Relaxed structures from a DFT study of these cases:
- a 2-atom Ti cluster on bare β-Mo2N(001)
- a single Ti adatom on bare β-Mo2N(001)
- a 3-atom Ti cluster on bare β-Mo2N(001)
- a 4-atom Ti cluster on bare β-Mo2N(001)
- a 5-atom Ti cluster on bare β-Mo2N(001)
- a 6-atom Ti cluster on bare β-Mo2N(001)

They can include metastable forms and reference structures, such as a clean host or a free molecule. Learned potentials proposed many of the starting structures, and made any amorphous part.

A slab (Mo64N32Ti), relaxed in PBEsol with the first 48 atoms held:
97
Lattice="12.0144 0 0 0 12.0144 0 0 0 24.9" pbc="T T F"
Mo 3.004 0 2
Mo 9.011 0 2
Mo 0 3.004 2
Mo 6.007 3.004 2
Mo 3.004 6.007 2
Mo 9.011 6.007 2
Mo 0 9.011 2
Mo 6.007 9.011 2
N 4.505 1.502 2.11
N 10.513 1.502 2.11
N 1.502 4.505 2.11
N 7.509 4.505 2.11
N 4.505 7.509 2.11
N 10.513 7.509 2.11
N 1.502 10.513 2.11
N 7.509 10.513 2.11
Mo 0 0 2.221
Mo 6.007 0 2.221
Mo 3.004 3.004 2.221
Mo 9.011 3.004 2.221
Mo 0 6.007 2.221
Mo 6.007 6.007 2.221
Mo 3.004 9.011 2.221
Mo 9.011 9.011 2.221
Mo 1.502 1.502 3.975
Mo 7.509 1.502 3.975
Mo 4.505 4.505 3.975
Mo 10.513 4.505 3.975
Mo 1.502 7.509 3.975
Mo 7.509 7.509 3.975
Mo 4.505 10.513 3.975
Mo 10.513 10.513 3.975
N 3.004 0 4.085
N 9.011 0 4.085
N 0 3.004 4.085
N 6.007 3.004 4.085
N 3.004 6.007 4.085
N 9.011 6.007 4.085
N 0 9.011 4.085
N 6.007 9.011 4.085
Mo 4.505 1.502 4.196
Mo 10.513 1.502 4.196
Mo 1.502 4.505 4.196
Mo 7.509 4.505 4.196
Mo 4.505 7.509 4.196
Mo 10.513 7.509 4.196
Mo 1.502 10.513 4.196
Mo 7.509 10.513 4.196
N 10.508 4.51 6.05
N 7.514 7.505 6.05
N 1.509 1.495 6.057
N 7.51 1.504 6.057
N 4.508 4.507 6.057
N 1.5 7.508 6.057
N 4.499 10.52 6.057
N 10.511 10.51 6.057
Mo 6 0.012 6.16
Mo 3.016 2.996 6.16
Mo 9.032 3.003 6.156
Mo 0 5.987 6.156
Mo 6.007 6.028 6.156
Mo 2.992 9.018 6.16
Mo 8.99 9.011 6.156
Mo 0.007 12.003 6.16
Mo 3.004 0 6.274
Mo 9.011 0.001 6.259
Mo 0.015 2.988 6.262
Mo 5.987 2.984 6.258
Mo 3.004 6.007 6.26
Mo 9.011 6.008 6.295
Mo 0.019 9.03 6.259
Mo 5.992 9.026 6.262
Mo 1.484 1.519 8.031
Mo 4.514 1.511 7.953
Mo 7.499 1.475 8.031
Mo 10.517 1.478 7.953
Mo 1.527 4.501 7.953
Mo 4.479 4.496 8.031
Mo 7.513 4.509 8.017
Mo 1.528 7.518 8.031
Mo 4.481 7.514 7.953
Mo 10.508 7.506 8.017
Mo 1.493 10.504 7.952
Mo 4.523 10.495 8.031
Mo 7.504 10.537 7.953
Mo 10.523 10.54 8.031
Mo 10.514 4.505 8.065
Mo 7.507 7.51 8.065
N 5.986 0.002 8.324
N 9.021 2.927 8.275
N 3.006 2.982 8.324
N 0.077 5.997 8.276
N 5.93 6.017 8.276
N 3.001 9.032 8.324
N 9.001 9.088 8.275
N 0.021 12.012 8.324
Ti 9.009 6.006 9.473

A slab (Mo64N32Ti), relaxed in PBEsol with the first 48 atoms held:
97
Lattice="12.0144 0 0 0 12.0144 0 0 0 24.9" pbc="T T F"
Mo 3.004 0 2
Mo 9.011 0 2
Mo 0 3.004 2
Mo 6.007 3.004 2
Mo 3.004 6.007 2
Mo 9.011 6.007 2
Mo 0 9.011 2
Mo 6.007 9.011 2
N 4.505 1.502 2.11
N 10.513 1.502 2.11
N 1.502 4.505 2.11
N 7.509 4.505 2.11
N 4.505 7.509 2.11
N 10.513 7.509 2.11
N 1.502 10.513 2.11
N 7.509 10.513 2.11
Mo 0 0 2.221
Mo 6.007 0 2.221
Mo 3.004 3.004 2.221
Mo 9.011 3.004 2.221
Mo 0 6.007 2.221
Mo 6.007 6.007 2.221
Mo 3.004 9.011 2.221
Mo 9.011 9.011 2.221
Mo 1.502 1.502 3.975
Mo 7.509 1.502 3.975
Mo 4.505 4.505 3.975
Mo 10.513 4.505 3.975
Mo 1.502 7.509 3.975
Mo 7.509 7.509 3.975
Mo 4.505 10.513 3.975
Mo 10.513 10.513 3.975
N 3.004 0 4.085
N 9.011 0 4.085
N 0 3.004 4.085
N 6.007 3.004 4.085
N 3.004 6.007 4.085
N 9.011 6.007 4.085
N 0 9.011 4.085
N 6.007 9.011 4.085
Mo 4.505 1.502 4.196
Mo 10.513 1.502 4.196
Mo 1.502 4.505 4.196
Mo 7.509 4.505 4.196
Mo 4.505 7.509 4.196
Mo 10.513 7.509 4.196
Mo 1.502 10.513 4.196
Mo 7.509 10.513 4.196
N 1.498 1.503 6.058
N 7.513 1.498 6.051
N 4.496 4.515 6.057
N 10.51 4.505 6.058
N 1.509 7.502 6.058
N 7.508 7.513 6.058
N 4.506 10.515 6.058
N 10.505 10.52 6.051
Mo 6.008 0.02 6.156
Mo 2.991 3.011 6.158
Mo 8.991 3.003 6.155
Mo 0.004 5.998 6.158
Mo 6 6.02 6.157
Mo 3.013 9.006 6.158
Mo 9.028 9.014 6.156
Mo 12.011 11.997 6.156
Mo 3.002 0.001 6.26
Mo 9.009 0.002 6.298
Mo 0.014 3.02 6.26
Mo 5.988 3.023 6.264
Mo 3.003 6.009 6.274
Mo 9.01 6.009 6.26
Mo 0.017 8.995 6.263
Mo 5.991 8.997 6.26
Mo 4.479 1.509 7.948
Mo 1.49 4.497 7.946
Mo 7.503 4.532 7.948
Mo 4.515 7.521 7.946
Mo 10.516 7.486 7.949
Mo 1.526 10.51 7.949
Mo 1.528 1.512 8.03
Mo 10.51 1.502 8.014
Mo 4.525 4.487 8.029
Mo 10.521 4.535 8.03
Mo 1.48 7.532 8.029
Mo 7.501 7.484 8.03
Mo 4.477 10.506 8.03
Mo 7.509 10.516 8.013
Mo 7.499 1.512 8.063
Mo 10.522 10.504 8.062
N 5.927 0.013 8.276
N 2.999 3.027 8.324
N 8.998 3.084 8.276
N 0.02 6.006 8.324
N 5.985 6.012 8.324
N 9.021 8.935 8.277
N 3.005 8.991 8.324
N 0.076 12.005 8.277
Ti 9.01 0.002 9.449

A slab (Mo64N32Ti, net moment 0.3 μB), relaxed in r2SCAN+rVV10 with the first 48 atoms held:
97
Lattice="12.0144 0 0 0 12.0144 0 0 0 24.9" pbc="T T F"
Mo 3.004 0 2
Mo 9.011 0 2
Mo 0 3.004 2
Mo 6.007 3.004 2
Mo 3.004 6.007 2
Mo 9.011 6.007 2
Mo 0 9.011 2
Mo 6.007 9.011 2
N 4.505 1.502 2.11
N 10.513 1.502 2.11
N 1.502 4.505 2.11
N 7.509 4.505 2.11
N 4.505 7.509 2.11
N 10.513 7.509 2.11
N 1.502 10.513 2.11
N 7.509 10.513 2.11
Mo 0 0 2.221
Mo 6.007 0 2.221
Mo 3.004 3.004 2.221
Mo 9.011 3.004 2.221
Mo 0 6.007 2.221
Mo 6.007 6.007 2.221
Mo 3.004 9.011 2.221
Mo 9.011 9.011 2.221
Mo 1.502 1.502 3.975
Mo 7.509 1.502 3.975
Mo 4.505 4.505 3.975
Mo 10.513 4.505 3.975
Mo 1.502 7.509 3.975
Mo 7.509 7.509 3.975
Mo 4.505 10.513 3.975
Mo 10.513 10.513 3.975
N 3.004 0 4.085
N 9.011 0 4.085
N 0 3.004 4.085
N 6.007 3.004 4.085
N 3.004 6.007 4.085
N 9.011 6.007 4.085
N 0 9.011 4.085
N 6.007 9.011 4.085
Mo 4.505 1.502 4.196
Mo 10.513 1.502 4.196
Mo 1.502 4.505 4.196
Mo 7.509 4.505 4.196
Mo 4.505 7.509 4.196
Mo 10.513 7.509 4.196
Mo 1.502 10.513 4.196
Mo 7.509 10.513 4.196
N 1.495 1.498 6.072
N 7.511 1.496 6.064
N 4.494 4.513 6.074
N 10.509 4.499 6.072
N 1.51 7.498 6.074
N 7.509 7.512 6.071
N 4.508 10.513 6.071
N 10.507 10.515 6.064
Mo 6.009 0.023 6.167
Mo 2.988 3.011 6.178
Mo 8.986 3.001 6.169
Mo 0.007 5.992 6.177
Mo 6.002 6.022 6.178
Mo 3.019 9.005 6.178
Mo 9.034 9.013 6.167
Mo 12.012 11.99 6.169
Mo 3.002 -0.001 6.291
Mo 0.031 3.034 6.288
Mo 5.987 3.021 6.293
Mo 3.003 6.006 6.31
Mo 9.01 6.006 6.291
Mo 0.018 8.991 6.293
Mo 5.975 8.979 6.289
Mo 9.008 12.011 6.328
Mo 4.485 1.501 7.968
Mo 10.505 1.495 8.038
Mo 1.491 4.495 7.97
Mo 7.509 4.525 7.969
Mo 4.516 7.519 7.969
Mo 10.512 7.488 7.968
Mo 1.521 10.512 7.969
Mo 7.517 10.521 8.039
Mo 1.538 1.519 8.059
Mo 7.517 1.494 8.098
Mo 4.536 4.473 8.06
Mo 10.53 4.541 8.059
Mo 1.469 7.54 8.059
Mo 7.492 7.473 8.059
Mo 4.469 10.495 8.059
Mo 10.505 10.52 8.098
N 5.928 0.007 8.303
N 9.003 3.082 8.306
N 9.018 8.931 8.303
N 0.079 12.006 8.307
N 3.006 3.026 8.373
N 0.023 6.009 8.373
N 5.984 6.004 8.373
N 3.001 8.987 8.373
Ti 9.011 -0.001 9.557

A slab (Mo64N32Ti), relaxed in RPBE with the first 48 atoms held:
97
Lattice="12.0144 0 0 0 12.0144 0 0 0 24.9" pbc="T T F"
Mo 3.004 0 2
Mo 9.011 0 2
Mo 0 3.004 2
Mo 6.007 3.004 2
Mo 3.004 6.007 2
Mo 9.011 6.007 2
Mo 0 9.011 2
Mo 6.007 9.011 2
N 4.505 1.502 2.11
N 10.513 1.502 2.11
N 1.502 4.505 2.11
N 7.509 4.505 2.11
N 4.505 7.509 2.11
N 10.513 7.509 2.11
N 1.502 10.513 2.11
N 7.509 10.513 2.11
Mo 0 0 2.221
Mo 6.007 0 2.221
Mo 3.004 3.004 2.221
Mo 9.011 3.004 2.221
Mo 0 6.007 2.221
Mo 6.007 6.007 2.221
Mo 3.004 9.011 2.221
Mo 9.011 9.011 2.221
Mo 1.502 1.502 3.975
Mo 7.509 1.502 3.975
Mo 4.505 4.505 3.975
Mo 10.513 4.505 3.975
Mo 1.502 7.509 3.975
Mo 7.509 7.509 3.975
Mo 4.505 10.513 3.975
Mo 10.513 10.513 3.975
N 3.004 0 4.085
N 9.011 0 4.085
N 0 3.004 4.085
N 6.007 3.004 4.085
N 3.004 6.007 4.085
N 9.011 6.007 4.085
N 0 9.011 4.085
N 6.007 9.011 4.085
Mo 4.505 1.502 4.196
Mo 10.513 1.502 4.196
Mo 1.502 4.505 4.196
Mo 7.509 4.505 4.196
Mo 4.505 7.509 4.196
Mo 10.513 7.509 4.196
Mo 1.502 10.513 4.196
Mo 7.509 10.513 4.196
N 1.499 1.499 6.125
N 7.516 1.495 6.119
N 4.497 4.514 6.123
N 10.51 4.502 6.125
N 1.51 7.501 6.123
N 7.512 7.512 6.125
N 4.509 10.515 6.125
N 10.506 10.519 6.12
Mo 2.992 3.007 6.246
Mo 0.004 5.995 6.245
Mo 6.004 6.019 6.246
Mo 3.016 9.007 6.245
Mo 3.004 0 6.345
Mo 6.014 0.02 6.255
Mo 0.012 3.015 6.341
Mo 5.987 3.024 6.349
Mo 8.991 2.997 6.255
Mo 9.011 6.007 6.344
Mo 0.021 8.99 6.349
Mo 5.996 8.999 6.341
Mo 9.031 9.018 6.255
Mo 12.008 11.995 6.255
Mo 9.011 0 6.392
Mo 3.004 6.007 6.358
Mo 1.526 1.514 8.135
Mo 4.481 1.509 8.069
Mo 1.491 4.494 8.062
Mo 4.524 4.486 8.134
Mo 7.502 4.53 8.069
Mo 10.525 4.529 8.135
Mo 1.484 7.527 8.134
Mo 4.516 7.519 8.062
Mo 7.497 7.485 8.135
Mo 10.521 7.484 8.068
Mo 1.526 10.505 8.068
Mo 4.482 10.5 8.135
Mo 7.506 1.505 8.18
Mo 10.508 1.497 8.151
Mo 7.514 10.516 8.15
Mo 10.515 10.51 8.18
N 5.928 0.011 8.434
N 9 3.083 8.434
N 9.023 8.929 8.434
N 0.081 12.002 8.434
N 3.001 3.026 8.482
N 0.023 6.004 8.481
N 5.985 6.01 8.482
N 3.007 8.988 8.481
Ti 9.01 0 9.679

A slab (Mo64N32Ti2), relaxed in PBEsol with the first 48 atoms held:
98
Lattice="12.0144 0 0 0 12.0144 0 0 0 24.9" pbc="T T F"
Mo 3.004 0 2
Mo 9.011 0 2
Mo 0 3.004 2
Mo 6.007 3.004 2
Mo 3.004 6.007 2
Mo 9.011 6.007 2
Mo 0 9.011 2
Mo 6.007 9.011 2
N 4.505 1.502 2.11
N 10.513 1.502 2.11
N 1.502 4.505 2.11
N 7.509 4.505 2.11
N 4.505 7.509 2.11
N 10.513 7.509 2.11
N 1.502 10.513 2.11
N 7.509 10.513 2.11
Mo 0 0 2.221
Mo 6.007 0 2.221
Mo 3.004 3.004 2.221
Mo 9.011 3.004 2.221
Mo 0 6.007 2.221
Mo 6.007 6.007 2.221
Mo 3.004 9.011 2.221
Mo 9.011 9.011 2.221
Mo 1.502 1.502 3.975
Mo 7.509 1.502 3.975
Mo 4.505 4.505 3.975
Mo 10.513 4.505 3.975
Mo 1.502 7.509 3.975
Mo 7.509 7.509 3.975
Mo 4.505 10.513 3.975
Mo 10.513 10.513 3.975
N 3.004 0 4.085
N 9.011 0 4.085
N 0 3.004 4.085
N 6.007 3.004 4.085
N 3.004 6.007 4.085
N 9.011 6.007 4.085
N 0 9.011 4.085
N 6.007 9.011 4.085
Mo 4.505 1.502 4.196
Mo 10.513 1.502 4.196
Mo 1.502 4.505 4.196
Mo 7.509 4.505 4.196
Mo 4.505 7.509 4.196
Mo 10.513 7.509 4.196
Mo 1.502 10.513 4.196
Mo 7.509 10.513 4.196
N 7.519 1.499 6.047
N 10.511 4.507 6.047
Mo 11.99 0.006 6.09
N 1.49 1.495 6.068
Mo 8.957 3.045 6.087
N 4.495 4.508 6.056
Mo 6.002 6.013 6.143
N 1.508 7.5 6.058
N 7.51 7.512 6.055
N 4.51 10.516 6.057
N 10.507 10.521 6.06
Mo 6.012 0.027 6.159
Mo 2.987 3.004 6.162
Mo 0.007 5.997 6.16
Mo 3.031 8.989 6.158
Mo 9.029 9.02 6.154
Mo 3.01 0.01 6.259
Mo 0.039 3.035 6.258
Mo 5.987 3.017 6.263
Mo 3.005 6.006 6.274
Mo 9.009 6.01 6.255
Mo 0.015 8.994 6.26
Mo 5.992 8.994 6.259
Mo 8.994 11.987 6.299
Mo 7.502 4.531 7.945
Mo 4.528 7.499 7.95
Mo 10.524 7.495 7.947
Mo 1.585 10.462 7.939
Mo 4.473 1.492 7.957
Mo 1.492 4.497 7.951
Mo 4.521 4.486 8.029
Mo 10.518 4.553 8.019
Mo 1.484 7.533 8.027
Mo 7.506 7.486 8.027
Mo 4.476 10.509 8.027
Mo 7.493 10.496 8.005
Mo 7.468 1.514 8.053
Mo 1.543 1.593 8.076
Mo 10.449 1.579 8.071
Mo 10.476 10.461 8.098
N 0.14 11.899 8.136
N 8.97 3.09 8.23
N 5.932 0.004 8.291
N 0.02 6.008 8.322
N 5.998 6.004 8.317
N 3.054 8.946 8.334
N 9.003 8.913 8.304
N 3.026 3.042 8.354
Ti 8.973 11.936 9.502
Ti 11.698 0.493 9.882

A slab (Mo64N32Ti2), relaxed in PBEsol with the first 48 atoms held:
98
Lattice="12.0144 0 0 0 12.0144 0 0 0 24.9" pbc="T T F"
Mo 3.004 0 2
Mo 9.011 0 2
Mo 0 3.004 2
Mo 6.007 3.004 2
Mo 3.004 6.007 2
Mo 9.011 6.007 2
Mo 0 9.011 2
Mo 6.007 9.011 2
N 4.505 1.502 2.11
N 10.513 1.502 2.11
N 1.502 4.505 2.11
N 7.509 4.505 2.11
N 4.505 7.509 2.11
N 10.513 7.509 2.11
N 1.502 10.513 2.11
N 7.509 10.513 2.11
Mo 0 0 2.221
Mo 6.007 0 2.221
Mo 3.004 3.004 2.221
Mo 9.011 3.004 2.221
Mo 0 6.007 2.221
Mo 6.007 6.007 2.221
Mo 3.004 9.011 2.221
Mo 9.011 9.011 2.221
Mo 1.502 1.502 3.975
Mo 7.509 1.502 3.975
Mo 4.505 4.505 3.975
Mo 10.513 4.505 3.975
Mo 1.502 7.509 3.975
Mo 7.509 7.509 3.975
Mo 4.505 10.513 3.975
Mo 10.513 10.513 3.975
N 3.004 0 4.085
N 9.011 0 4.085
N 0 3.004 4.085
N 6.007 3.004 4.085
N 3.004 6.007 4.085
N 9.011 6.007 4.085
N 0 9.011 4.085
N 6.007 9.011 4.085
Mo 4.505 1.502 4.196
Mo 10.513 1.502 4.196
Mo 1.502 4.505 4.196
Mo 7.509 4.505 4.196
Mo 4.505 7.509 4.196
Mo 10.513 7.509 4.196
Mo 1.502 10.513 4.196
Mo 7.509 10.513 4.196
N 1.504 1.501 6.048
N 10.51 10.523 6.047
N 7.518 1.497 6.06
Mo 9.015 2.979 6.096
N 4.495 4.512 6.058
N 10.505 4.494 6.067
N 1.505 7.498 6.056
N 7.512 7.514 6.057
Mo 3.009 9.006 6.144
N 4.508 10.515 6.055
Mo 0.043 11.959 6.085
Mo 6.016 0.019 6.156
Mo 2.994 3.01 6.161
Mo 0 5.99 6.162
Mo 5.983 6.036 6.158
Mo 9.037 9.015 6.159
Mo 3.007 -0.001 6.256
Mo 0.031 3.044 6.257
Mo 5.989 3.019 6.26
Mo 3.001 6.008 6.273
Mo 9.02 6.013 6.258
Mo 0.013 8.99 6.262
Mo 5.99 8.996 6.259
Mo 8.982 11.996 6.299
Mo 4.491 1.514 7.949
Mo 7.455 4.59 7.937
Mo 1.528 10.504 7.945
Mo 1.544 1.509 8.019
Mo 1.493 4.497 7.951
Mo 4.528 4.489 8.027
Mo 1.481 7.524 8.029
Mo 4.495 7.533 7.95
Mo 7.505 7.481 8.027
Mo 10.503 7.478 7.956
Mo 4.484 10.511 8.027
Mo 7.492 10.497 8.006
Mo 10.591 1.435 8.065
Mo 7.459 1.469 8.099
N 8.889 3.15 8.147
Mo 10.601 4.547 8.074
Mo 10.524 10.472 8.053
N 0.087 11.972 8.229
N 3.003 3.024 8.322
N 5.941 6.059 8.335
N 9.014 8.936 8.291
N 3 9.002 8.316
N 5.911 12.009 8.304
N 0.037 6.029 8.353
Ti 8.927 11.978 9.502
Ti 9.524 2.676 9.88

A slab (Mo64N32Ti2), relaxed in PBEsol with the first 48 atoms held:
98
Lattice="12.0144 0 0 0 12.0144 0 0 0 24.9" pbc="T T F"
Mo 3.004 0 2
Mo 9.011 0 2
Mo 0 3.004 2
Mo 6.007 3.004 2
Mo 3.004 6.007 2
Mo 9.011 6.007 2
Mo 0 9.011 2
Mo 6.007 9.011 2
N 4.505 1.502 2.11
N 10.513 1.502 2.11
N 1.502 4.505 2.11
N 7.509 4.505 2.11
N 4.505 7.509 2.11
N 10.513 7.509 2.11
N 1.502 10.513 2.11
N 7.509 10.513 2.11
Mo 0 0 2.221
Mo 6.007 0 2.221
Mo 3.004 3.004 2.221
Mo 9.011 3.004 2.221
Mo 0 6.007 2.221
Mo 6.007 6.007 2.221
Mo 3.004 9.011 2.221
Mo 9.011 9.011 2.221
Mo 1.502 1.502 3.975
Mo 7.509 1.502 3.975
Mo 4.505 4.505 3.975
Mo 10.513 4.505 3.975
Mo 1.502 7.509 3.975
Mo 7.509 7.509 3.975
Mo 4.505 10.513 3.975
Mo 10.513 10.513 3.975
N 3.004 0 4.085
N 9.011 0 4.085
N 0 3.004 4.085
N 6.007 3.004 4.085
N 3.004 6.007 4.085
N 9.011 6.007 4.085
N 0 9.011 4.085
N 6.007 9.011 4.085
Mo 4.505 1.502 4.196
Mo 10.513 1.502 4.196
Mo 1.502 4.505 4.196
Mo 7.509 4.505 4.196
Mo 4.505 7.509 4.196
Mo 10.513 7.509 4.196
Mo 1.502 10.513 4.196
Mo 7.509 10.513 4.196
N 7.513 7.497 6.044
N 10.506 10.518 6.042
Mo 6.014 0.011 6.144
Mo 11.96 0.08 6.13
N 1.501 1.507 6.067
N 7.508 1.506 6.057
Mo 9.007 3.015 6.145
N 4.505 4.5 6.05
N 10.505 4.504 6.051
Mo 6.048 5.955 6.114
N 1.504 7.499 6.11
Mo 9.007 8.997 6.141
N 4.495 10.497 6.079
Mo 2.983 3.001 6.161
Mo 0.002 6.005 6.163
Mo 11.919 8.935 6.217
Mo 3.047 8.975 6.212
Mo 6.048 9.048 6.237
Mo 3.067 0.043 6.272
Mo 9.011 0.005 6.254
Mo 0.007 3.031 6.272
Mo 6.011 3.007 6.269
Mo 2.934 5.968 6.282
Mo 9.014 6.012 6.267
Mo 1.421 10.416 7.771
Mo 10.489 1.525 7.943
Mo 7.511 4.499 7.936
Mo 4.534 7.433 7.858
Mo 10.486 7.511 7.947
Mo 7.541 10.514 7.936
Mo 4.443 1.462 8.014
Mo 7.555 1.537 8.03
Mo 1.494 4.524 7.973
Mo 4.518 4.495 8.022
Mo 10.526 4.515 8.027
Mo 7.484 7.514 8.016
Mo 10.476 10.559 8.01
Mo 1.525 1.432 8.067
Mo 1.433 7.618 8.142
Mo 4.674 10.616 8.097
N 11.925 0.038 8.293
N 6.122 0.078 8.306
N 2.983 3.032 8.291
N 9.025 3.045 8.322
N 6.046 5.96 8.293
N 12.007 6.036 8.319
N 9.008 9.005 8.299
N 1.739 9.284 9.433
Ti 3.558 8.838 9.645
Ti 2.647 11.302 9.628

A slab (Mo64N32Ti2, net moment 3.4 μB), relaxed in r2SCAN+rVV10 with the first 48 atoms held:
98
Lattice="12.0144 0 0 0 12.0144 0 0 0 24.9" pbc="T T F"
Mo 3.004 0 2
Mo 9.011 0 2
Mo 0 3.004 2
Mo 6.007 3.004 2
Mo 3.004 6.007 2
Mo 9.011 6.007 2
Mo 0 9.011 2
Mo 6.007 9.011 2
N 4.505 1.502 2.11
N 10.513 1.502 2.11
N 1.502 4.505 2.11
N 7.509 4.505 2.11
N 4.505 7.509 2.11
N 10.513 7.509 2.11
N 1.502 10.513 2.11
N 7.509 10.513 2.11
Mo 0 0 2.221
Mo 6.007 0 2.221
Mo 3.004 3.004 2.221
Mo 9.011 3.004 2.221
Mo 0 6.007 2.221
Mo 6.007 6.007 2.221
Mo 3.004 9.011 2.221
Mo 9.011 9.011 2.221
Mo 1.502 1.502 3.975
Mo 7.509 1.502 3.975
Mo 4.505 4.505 3.975
Mo 10.513 4.505 3.975
Mo 1.502 7.509 3.975
Mo 7.509 7.509 3.975
Mo 4.505 10.513 3.975
Mo 10.513 10.513 3.975
N 3.004 0 4.085
N 9.011 0 4.085
N 0 3.004 4.085
N 6.007 3.004 4.085
N 3.004 6.007 4.085
N 9.011 6.007 4.085
N 0 9.011 4.085
N 6.007 9.011 4.085
Mo 4.505 1.502 4.196
Mo 10.513 1.502 4.196
Mo 1.502 4.505 4.196
Mo 7.509 4.505 4.196
Mo 4.505 7.509 4.196
Mo 10.513 7.509 4.196
Mo 1.502 10.513 4.196
Mo 7.509 10.513 4.196
Mo 9.015 2.989 6.022
N 1.497 1.499 6.062
N 7.512 1.495 6.078
N 4.495 4.509 6.072
N 10.508 4.495 6.084
N 1.503 7.494 6.074
N 7.513 7.514 6.068
N 4.508 10.512 6.073
N 10.509 10.519 6.059
Mo 0.032 11.961 6.108
Mo 6.013 0.02 6.177
Mo 2.991 3.009 6.179
Mo 0 5.992 6.187
Mo 5.994 6.029 6.168
Mo 3.012 9.005 6.165
Mo 9.042 9.018 6.174
Mo 5.975 2.994 6.287
Mo 0.052 3.068 6.282
Mo 3.013 6.013 6.311
Mo 9.031 6.017 6.285
Mo 0.021 8.997 6.295
Mo 5.98 8.978 6.293
Mo 2.996 12.011 6.29
Mo 8.967 11.982 6.334
Mo 1.528 1.527 8.048
Mo 4.48 1.508 7.972
N 8.974 3.089 8.043
Mo 1.499 4.498 7.974
Mo 7.491 4.538 7.989
Mo 4.503 7.525 7.973
Mo 10.503 7.493 7.977
Mo 1.522 10.516 7.972
Mo 7.505 10.493 8.034
Mo 7.433 1.428 8.131
Mo 10.522 1.484 8.086
Mo 4.555 4.476 8.054
Mo 10.63 4.606 8.107
Mo 1.489 7.548 8.061
Mo 7.514 7.454 8.051
Mo 4.479 10.509 8.058
Mo 10.509 10.514 8.093
N 9.017 8.939 8.322
N 0.077 11.989 8.256
N 3.008 3.03 8.367
N 5.962 6.037 8.366
N 0.064 6.06 8.416
N 3.008 9.005 8.369
N 5.905 11.997 8.36
Ti 8.992 0.005 9.643
Ti 9.249 2.814 9.915

A slab (Mo64N32Ti2), relaxed in RPBE with the first 48 atoms held:
98
Lattice="12.0144 0 0 0 12.0144 0 0 0 24.9" pbc="T T F"
Mo 3.004 0 2
Mo 9.011 0 2
Mo 0 3.004 2
Mo 6.007 3.004 2
Mo 3.004 6.007 2
Mo 9.011 6.007 2
Mo 0 9.011 2
Mo 6.007 9.011 2
N 4.505 1.502 2.11
N 10.513 1.502 2.11
N 1.502 4.505 2.11
N 7.509 4.505 2.11
N 4.505 7.509 2.11
N 10.513 7.509 2.11
N 1.502 10.513 2.11
N 7.509 10.513 2.11
Mo 0 0 2.221
Mo 6.007 0 2.221
Mo 3.004 3.004 2.221
Mo 9.011 3.004 2.221
Mo 0 6.007 2.221
Mo 6.007 6.007 2.221
Mo 3.004 9.011 2.221
Mo 9.011 9.011 2.221
Mo 1.502 1.502 3.975
Mo 7.509 1.502 3.975
Mo 4.505 4.505 3.975
Mo 10.513 4.505 3.975
Mo 1.502 7.509 3.975
Mo 7.509 7.509 3.975
Mo 4.505 10.513 3.975
Mo 10.513 10.513 3.975
N 3.004 0 4.085
N 9.011 0 4.085
N 0 3.004 4.085
N 6.007 3.004 4.085
N 3.004 6.007 4.085
N 9.011 6.007 4.085
N 0 9.011 4.085
N 6.007 9.011 4.085
Mo 4.505 1.502 4.196
Mo 10.513 1.502 4.196
Mo 1.502 4.505 4.196
Mo 7.509 4.505 4.196
Mo 4.505 7.509 4.196
Mo 10.513 7.509 4.196
Mo 1.502 10.513 4.196
Mo 7.509 10.513 4.196
N 1.504 1.5 6.113
N 7.519 1.497 6.128
N 4.497 4.511 6.125
N 10.502 4.491 6.137
N 1.504 7.497 6.122
N 7.514 7.512 6.125
N 4.51 10.516 6.122
N 10.509 10.52 6.112
Mo 6.019 0.021 6.249
Mo 2.995 3.007 6.249
Mo 9.014 2.978 6.192
Mo -0.001 5.99 6.248
Mo 5.992 6.027 6.248
Mo 3.008 9.009 6.231
Mo 0.034 11.96 6.174
Mo 0.028 3.04 6.339
Mo 5.988 3.017 6.35
Mo 9.019 6.013 6.345
Mo 0.015 8.989 6.346
Mo 5.989 8.993 6.336
Mo 9.043 9.014 6.25
Mo 3.007 12.013 6.337
Mo 3.002 6.008 6.357
Mo 8.984 11.996 6.39
Mo 1.54 1.508 8.122
Mo 4.494 1.515 8.069
Mo 1.493 4.495 8.066
Mo 4.53 4.49 8.133
Mo 7.456 4.588 8.066
Mo 1.484 7.528 8.133
Mo 4.499 7.532 8.065
Mo 7.503 7.484 8.133
Mo 10.504 7.48 8.076
Mo 1.527 10.506 8.062
Mo 4.484 10.507 8.131
Mo 7.505 10.503 8.13
Mo 10.567 1.445 8.203
Mo 7.472 1.455 8.216
Mo 10.61 4.551 8.184
Mo 10.52 10.489 8.165
N 8.899 3.14 8.297
N 9.016 8.937 8.444
N 0.082 11.976 8.383
N 3.002 3.024 8.477
N 0.044 6.033 8.514
N 5.943 6.06 8.5
N 3.002 9.001 8.477
N 5.909 12.003 8.461
Ti 8.903 11.956 9.749
Ti 9.52 2.684 10.069
